Relaxed structures: Pbca ZnAs(001) on P3221 SiO2(10-10)

2 cells of ZnAs(001) on 3 of SiO2(10-10), with [100] along [0001]; the film is strained by +1.3% and −4.9% in the plane and +1.6% along its normal. The learned potential PET-MAD placed the film on the substrate, for up to three pairs of terminations. DFT then relaxed up to 6 Å on each side of the interface, with the rest of the substrate held and the rest of the film rigid, and the same atoms of each slab alone.

The interface (48 As, 90 O, 45 Si and 48 Zn atoms), relaxed in r2SCAN+rVV10:
231
Lattice="0 5.3827 0 -14.622 0 0 0 0 57.6" pbc="T T F"
O -10.149 4.505 7.098
O -5.275 4.505 7.098
O -0.401 4.505 7.098
Si -9.779 3.753 8.349
Si -4.905 3.753 8.349
Si -0.031 3.753 8.349
O -10.487 2.419 8.891
O -5.613 2.419 8.891
O -0.739 2.419 8.891
O -13.547 4.196 9.445
O -8.673 4.196 9.445
O -3.799 4.196 9.445
O -12.494 1.178 10.035
O -7.62 1.178 10.035
O -2.746 1.178 10.035
Si -11.027 1.794 10.281
Si -6.153 1.794 10.281
Si -1.279 1.794 10.281
Si -13.462 5.38 10.557
Si -8.588 5.38 10.557
Si -3.714 5.38 10.557
O -10.067 0.599 10.788
O -5.193 0.599 10.788
O -0.319 0.599 10.788
O -11.06 2.972 11.383
O -6.186 2.972 11.383
O -1.312 2.972 11.383
O -12.926 4.76 11.94
O -8.052 4.76 11.94
O -3.178 4.76 11.94
Si -12.003 3.579 12.544
Si -7.129 3.579 12.544
Si -2.255 3.579 12.544
O -12.946 2.396 13.108
O -8.072 2.396 13.108
O -3.198 2.396 13.108
O -11.078 4.193 13.709
O -6.204 4.193 13.709
O -1.33 4.193 13.709
O -10.093 1.19 14.277
O -5.219 1.19 14.277
O -0.345 1.19 14.277
Si -13.49 1.794 14.503
Si -8.616 1.794 14.503
Si -3.742 1.794 14.503
Si -11.053 0 14.803
Si -6.179 0 14.803
Si -1.305 0 14.803
O -12.53 0.604 15.029
O -7.656 0.604 15.029
O -2.782 0.604 15.029
O -13.515 2.984 15.597
O -8.641 2.984 15.597
O -3.767 2.984 15.597
O -10.51 4.779 16.195
O -5.636 4.779 16.195
O -0.762 4.779 16.195
Si -14.449 3.588 16.763
Si -9.575 3.588 16.763
Si -4.701 3.588 16.763
O -10.51 2.398 17.332
O -5.636 2.398 17.332
O -0.762 2.398 17.332
O -13.515 4.193 17.93
O -8.641 4.193 17.93
O -3.767 4.193 17.93
O -12.53 1.19 18.498
O -7.656 1.19 18.498
O -2.782 1.19 18.498
Si -11.053 1.794 18.724
Si -6.179 1.794 18.724
Si -1.305 1.794 18.724
Si -13.49 0 19.024
Si -8.616 0 19.024
Si -3.742 0 19.024
O -10.093 0.604 19.25
O -5.219 0.604 19.25
O -0.345 0.604 19.25
O -11.078 2.984 19.818
O -6.204 2.984 19.818
O -1.33 2.984 19.818
O -12.947 4.779 20.416
O -8.073 4.779 20.416
O -3.199 4.779 20.416
Si -12.012 3.588 20.984
Si -7.138 3.588 20.984
Si -2.264 3.588 20.984
O -12.947 2.398 21.553
O -8.073 2.398 21.553
O -3.199 2.398 21.553
O -11.078 4.193 22.151
O -6.204 4.193 22.151
O -1.33 4.193 22.151
O -10.093 1.19 22.719
O -5.219 1.19 22.719
O -0.345 1.19 22.719
Si -13.49 1.794 22.945
Si -8.616 1.794 22.945
Si -3.742 1.794 22.945
Si -6.178 0.012 23.226
Si -1.306 0.013 23.229
Si -11.037 5.373 23.257
O -7.662 0.584 23.434
O -2.794 0.59 23.449
O -12.513 0.607 23.47
O -13.57 2.935 24.088
O -3.783 2.962 24.066
O -8.69 2.882 24.154
O -10.452 4.732 24.622
O -5.554 4.835 24.597
O -0.701 4.825 24.594
Si -4.819 3.529 25.158
Si -0.037 3.475 25.159
Si -9.71 3.455 25.286
O -1.219 2.402 25.433
O -5.907 2.388 25.507
O -10.745 2.294 25.762
O -7.17 0.43 26.526
O -13.92 3.821 26.561
O -8.894 3.928 26.629
O -4.13 3.885 26.575
O -2.266 0.273 26.697
O -11.902 0.044 26.807
Si -1.256 1.551 26.827
O -14.345 1.022 26.902
Si -6.16 1.631 26.902
Si -11.021 1.405 27.106
Si -13.428 5.166 27.303
O -4.714 0.972 27.44
Si -3.591 5.133 27.432
Si -8.344 5.22 27.454
O -9.51 0.941 27.63
O -1.72 2.381 28.076
O -6.669 2.486 28.165
O -11.778 2.112 28.298
Zn -8.301 2.876 29.356
Zn -5.211 1.399 29.488
Zn -1.008 3.29 29.532
As -6.993 5.12 29.6
As -3.076 4.623 29.7
As -13.86 5.053 29.71
Zn -11.751 0.892 29.783
As -10.4 4.113 29.786
As -4.308 2.994 31.023
As -0.477 1.368 31.074
As -7.899 1.292 31.242
Zn -2.887 0.929 31.419
As -11.375 2.642 31.416
Zn -6.665 3.486 31.463
Zn -10.066 0.279 31.635
Zn -13.666 3.377 31.559
Zn -13.812 0.875 33.212
Zn -6.432 0.853 33.264
Zn -2.818 3.237 33.265
As -4.145 0.008 33.421
Zn -10.08 3.198 33.357
As -7.845 4.111 33.525
As -0.525 4.086 33.462
As -11.552 5.331 33.577
As -10.421 1.427 35.076
As -3.11 1.427 35.076
As -14.072 2.634 35.077
As -6.761 2.634 35.077
Zn -8.159 0.488 35.301
Zn -0.848 0.488 35.301
Zn -11.806 3.574 35.302
Zn -4.495 3.574 35.302
Zn -11.804 0.878 37.089
Zn -4.493 0.878 37.089
Zn -8.155 3.18 37.09
Zn -0.844 3.18 37.09
As -10.419 4.114 37.319
As -3.108 4.114 37.319
As -14.073 5.326 37.316
As -6.762 5.326 37.316
As -7.842 1.418 38.898
As -0.531 1.418 38.898
As -11.496 2.626 38.896
As -4.185 2.626 38.896
Zn -10.106 0.478 39.132
Zn -2.795 0.478 39.132
Zn -13.758 3.565 39.125
Zn -6.447 3.565 39.125
Zn -13.76 0.875 40.914
Zn -6.449 0.875 40.914
Zn -10.114 3.175 40.908
Zn -2.803 3.175 40.908
As -7.844 4.109 41.141
As -0.533 4.109 41.141
As -11.497 5.324 41.145
As -4.186 5.324 41.145
As -10.421 1.427 42.723
As -3.11 1.427 42.723
As -14.072 2.634 42.724
As -6.761 2.634 42.724
Zn -8.159 0.488 42.948
Zn -0.848 0.488 42.948
Zn -11.806 3.574 42.949
Zn -4.495 3.574 42.949
Zn -11.804 0.878 44.736
Zn -4.493 0.878 44.736
Zn -8.155 3.18 44.737
Zn -0.844 3.18 44.737
As -10.419 4.114 44.966
As -3.108 4.114 44.966
As -14.073 5.326 44.963
As -6.762 5.326 44.963
As -7.84 1.435 46.524
As -0.529 1.435 46.524
As -11.499 2.621 46.526
As -4.188 2.621 46.526
Zn -10.097 0.45 46.777
Zn -2.786 0.45 46.777
Zn -13.757 3.61 46.774
Zn -6.446 3.61 46.774
Zn -13.658 1.075 48.516
Zn -6.347 1.075 48.516
Zn -9.999 2.984 48.512
Zn -2.688 2.984 48.512
As -7.864 4.096 48.77
As -0.553 4.096 48.77
As -11.52 5.348 48.771
As -4.209 5.348 48.771
Zn -8.365 0.779 49.983
Zn -1.054 0.779 49.983
Zn -12.02 3.28 49.977
Zn -4.709 3.28 49.977
As -10.575 1.38 50.51
As -3.264 1.38 50.51
As -14.231 2.682 50.515
As -6.92 2.682 50.515

The strained slab of Pbca ZnAs(001) alone (48 As and 48 Zn atoms), relaxed in r2SCAN+rVV10:
96
Lattice="0 5.3827 0 -14.622 0 0 0 0 34.56" pbc="T T F"
As -14.257 0.007 6.792
As -6.946 0.007 6.792
As -10.602 4.063 6.792
As -3.291 4.063 6.792
Zn -12.046 0.572 7.346
Zn -4.736 0.572 7.346
Zn -8.391 3.496 7.344
Zn -1.08 3.496 7.344
As -7.884 1.423 8.534
As -0.573 1.423 8.534
As -11.539 2.645 8.534
As -4.228 2.645 8.534
Zn -10.01 0.286 8.785
Zn -2.699 0.286 8.785
Zn -13.665 3.782 8.783
Zn -6.354 3.782 8.783
Zn -13.787 0.927 10.516
Zn -6.476 0.927 10.516
Zn -10.129 3.14 10.514
Zn -2.818 3.14 10.514
As -7.876 4.127 10.781
As -0.565 4.127 10.781
As -11.534 5.32 10.78
As -4.223 5.32 10.78
As -10.442 1.429 12.336
As -3.131 1.429 12.336
As -14.093 2.636 12.336
As -6.782 2.636 12.336
Zn -8.179 0.489 12.561
Zn -0.868 0.489 12.561
Zn -11.827 3.575 12.562
Zn -4.516 3.575 12.562
Zn -11.825 0.879 14.349
Zn -4.514 0.879 14.349
Zn -8.175 3.181 14.35
Zn -0.864 3.181 14.35
As -10.44 4.115 14.579
As -3.129 4.115 14.579
As -14.094 5.328 14.575
As -6.783 5.328 14.575
As -7.862 1.419 16.158
As -0.551 1.419 16.158
As -11.516 2.627 16.155
As -4.205 2.627 16.155
Zn -10.127 0.479 16.392
Zn -2.816 0.479 16.392
Zn -13.779 3.566 16.384
Zn -6.468 3.566 16.384
Zn -13.781 0.876 18.174
Zn -6.47 0.876 18.174
Zn -10.134 3.177 18.168
Zn -2.823 3.177 18.168
As -7.865 4.111 18.401
As -0.554 4.111 18.401
As -11.518 5.326 18.405
As -4.207 5.326 18.405
As -10.442 1.429 19.983
As -3.131 1.429 19.983
As -14.093 2.636 19.983
As -6.782 2.636 19.983
Zn -8.179 0.489 20.208
Zn -0.868 0.489 20.208
Zn -11.827 3.575 20.209
Zn -4.516 3.575 20.209
Zn -11.825 0.879 21.996
Zn -4.514 0.879 21.996
Zn -8.175 3.181 21.997
Zn -0.864 3.181 21.997
As -10.44 4.115 22.226
As -3.129 4.115 22.226
As -14.094 5.328 22.222
As -6.783 5.328 22.222
As -7.861 1.437 23.784
As -0.55 1.437 23.784
As -11.52 2.623 23.786
As -4.209 2.623 23.786
Zn -10.118 0.451 24.036
Zn -2.807 0.451 24.036
Zn -13.778 3.611 24.034
Zn -6.467 3.611 24.034
Zn -13.679 1.077 25.775
Zn -6.368 1.077 25.775
Zn -10.02 2.985 25.772
Zn -2.709 2.985 25.772
As -7.885 4.097 26.03
As -0.574 4.097 26.03
As -11.54 5.349 26.031
As -4.229 5.349 26.031
Zn -8.386 0.78 27.243
Zn -1.075 0.78 27.243
Zn -12.041 3.281 27.236
Zn -4.73 3.281 27.236
As -10.596 1.381 27.77
As -3.285 1.381 27.77
As -14.252 2.683 27.775
As -6.941 2.683 27.775

The interface (48 As, 90 O, 45 Si and 48 Zn atoms), relaxed in r2SCAN+rVV10:
231
Lattice="0 5.3827 0 -14.622 0 0 0 0 56" pbc="T T F"
O -13.638 3.945 6.611
O -8.764 3.945 6.611
O -3.89 3.945 6.611
O -11.87 0.761 6.849
O -6.996 0.761 6.849
O -2.122 0.761 6.849
Si -13.154 5.165 7.4
Si -8.28 5.165 7.4
Si -3.406 5.165 7.4
Si -10.784 1.584 7.618
Si -5.91 1.584 7.618
Si -1.036 1.584 7.618
O -14.216 1.032 7.707
O -9.342 1.032 7.707
O -4.468 1.032 7.707
O -11.064 2.802 8.562
O -6.19 2.802 8.562
O -1.316 2.802 8.562
O -12.652 4.863 8.964
O -7.778 4.863 8.964
O -2.904 4.863 8.964
Si -11.986 3.586 9.66
Si -7.112 3.586 9.66
Si -2.238 3.586 9.66
O -12.996 2.469 10.235
O -8.122 2.469 10.235
O -3.248 2.469 10.235
O -11.05 4.16 10.846
O -6.176 4.16 10.846
O -1.302 4.16 10.846
O -10.09 1.18 11.369
O -5.216 1.18 11.369
O -0.342 1.18 11.369
Si -13.493 1.802 11.614
Si -8.619 1.802 11.614
Si -3.745 1.802 11.614
Si -11.053 0 11.915
Si -6.179 0 11.915
Si -1.305 0 11.915
O -12.53 0.604 12.141
O -7.656 0.604 12.141
O -2.782 0.604 12.141
O -13.515 2.984 12.709
O -8.641 2.984 12.709
O -3.767 2.984 12.709
O -10.51 4.779 13.307
O -5.636 4.779 13.307
O -0.762 4.779 13.307
Si -14.449 3.588 13.876
Si -9.575 3.588 13.876
Si -4.701 3.588 13.876
O -10.51 2.398 14.444
O -5.636 2.398 14.444
O -0.762 2.398 14.444
O -13.515 4.193 15.042
O -8.641 4.193 15.042
O -3.767 4.193 15.042
O -12.53 1.19 15.61
O -7.656 1.19 15.61
O -2.782 1.19 15.61
Si -11.053 1.794 15.836
Si -6.179 1.794 15.836
Si -1.305 1.794 15.836
Si -13.49 0 16.136
Si -8.616 0 16.136
Si -3.742 0 16.136
O -10.093 0.604 16.362
O -5.219 0.604 16.362
O -0.345 0.604 16.362
O -11.078 2.984 16.93
O -6.204 2.984 16.93
O -1.33 2.984 16.93
O -12.947 4.779 17.528
O -8.073 4.779 17.528
O -3.199 4.779 17.528
Si -12.012 3.588 18.096
Si -7.138 3.588 18.096
Si -2.264 3.588 18.096
O -12.947 2.398 18.665
O -8.073 2.398 18.665
O -3.199 2.398 18.665
O -11.078 4.193 19.263
O -6.204 4.193 19.263
O -1.33 4.193 19.263
O -10.093 1.19 19.831
O -5.219 1.19 19.831
O -0.345 1.19 19.831
Si -13.49 1.794 20.057
Si -8.616 1.794 20.057
Si -3.742 1.794 20.057
Si -11.053 0 20.357
Si -6.179 0 20.357
Si -1.305 0 20.357
O -12.53 0.604 20.583
O -7.656 0.604 20.583
O -2.782 0.604 20.583
O -13.515 2.984 21.151
O -8.641 2.984 21.151
O -3.767 2.984 21.151
O -10.505 4.803 21.748
O -5.633 4.756 21.747
O -0.75 4.8 21.751
Si -14.389 3.649 22.322
Si -9.583 3.599 22.291
Si -4.671 3.602 22.36
O -10.526 2.393 22.788
O -0.693 2.504 22.984
O -5.567 2.469 23.107
O -13.369 4.307 23.378
O -8.638 4.169 23.456
O -3.7 4.267 23.47
O -7.524 1.025 24.119
O -12.52 1.34 24.07
O -2.72 1.255 24.08
Si -11.011 1.89 24.237
Si -1.221 1.795 24.321
Si -13.404 0.069 24.52
Si -6.123 1.749 24.451
Si -3.613 0.019 24.617
Si -8.645 5.337 24.574
O -0.309 0.535 24.734
O -10.095 0.644 24.701
O -5.07 0.624 24.965
O -10.9 3.196 25.212
O -1.184 2.843 25.552
O -6.371 2.828 25.657
O -2.922 4.749 25.937
O -12.901 4.806 25.899
O -8.319 4.576 25.971
Si -11.921 3.629 26.412
Si -7.712 3.178 26.562
O -8.651 1.911 26.706
Si -2.16 3.505 26.656
O -12.624 2.279 26.849
O -3.172 2.427 27.311
Zn -9 0.659 28.076
Zn -4.916 2.743 28.427
As -0.561 4.078 28.415
As -10.984 4.69 28.43
Zn -2.282 1.01 28.548
Zn -13.348 2.488 28.544
As -4.2 5.08 28.677
As -7.202 3.764 28.763
As -12.301 0.821 29.932
As -8.618 2.286 30.069
As -1.4 2.595 30.188
Zn -10.968 3.019 30.21
Zn -0.114 0.375 30.262
Zn -7.291 0.244 30.406
As -5.026 1.169 30.377
Zn -3.661 3.509 30.536
Zn -7.328 2.853 32.133
Zn -10.956 0.533 32.157
Zn -3.585 0.563 32.234
Zn -14.534 2.939 32.208
As -12.249 3.749 32.305
As -8.681 5.025 32.402
As -1.32 5.064 32.362
As -5.084 3.82 32.491
As -7.581 1.126 33.969
As -0.27 1.126 33.969
As -11.232 2.333 33.969
As -3.921 2.333 33.969
Zn -12.63 0.186 34.194
Zn -5.319 0.186 34.194
Zn -8.966 3.272 34.195
Zn -1.655 3.272 34.195
Zn -8.964 0.576 35.982
Zn -1.653 0.576 35.982
Zn -12.626 2.878 35.983
Zn -5.315 2.878 35.983
As -7.579 3.812 36.212
As -0.268 3.812 36.212
As -11.233 5.024 36.209
As -3.922 5.024 36.209
As -12.313 1.116 37.791
As -5.002 1.116 37.791
As -8.656 2.324 37.788
As -1.345 2.324 37.788
Zn -14.577 0.176 38.025
Zn -7.266 0.176 38.025
Zn -10.918 3.263 38.017
Zn -3.607 3.263 38.017
Zn -10.92 0.573 39.807
Zn -3.609 0.573 39.807
Zn -14.585 2.874 39.801
Zn -7.274 2.874 39.801
As -12.315 3.808 40.034
As -5.004 3.808 40.034
As -8.657 5.023 40.038
As -1.346 5.023 40.038
As -7.581 1.126 41.616
As -0.27 1.126 41.616
As -11.232 2.333 41.616
As -3.921 2.333 41.616
Zn -12.63 0.186 41.841
Zn -5.319 0.186 41.841
Zn -8.966 3.272 41.842
Zn -1.655 3.272 41.842
Zn -8.964 0.576 43.629
Zn -1.653 0.576 43.629
Zn -12.626 2.878 43.63
Zn -5.315 2.878 43.63
As -7.579 3.812 43.859
As -0.268 3.812 43.859
As -11.233 5.024 43.856
As -3.922 5.024 43.856
As -12.311 1.134 45.417
As -5 1.134 45.417
As -8.659 2.32 45.419
As -1.348 2.32 45.419
Zn -14.568 0.148 45.669
Zn -7.257 0.148 45.669
Zn -10.917 3.308 45.667
Zn -3.606 3.308 45.667
Zn -10.818 0.773 47.408
Zn -3.507 0.773 47.408
Zn -14.47 2.682 47.405
Zn -7.159 2.682 47.405
As -12.335 3.794 47.663
As -5.024 3.794 47.663
As -8.68 5.046 47.664
As -1.369 5.046 47.664
Zn -12.836 0.477 48.876
Zn -5.525 0.477 48.876
Zn -9.18 2.978 48.87
Zn -1.869 2.978 48.87
As -7.735 1.078 49.403
As -0.424 1.078 49.403
As -11.391 2.38 49.408
As -4.08 2.38 49.408
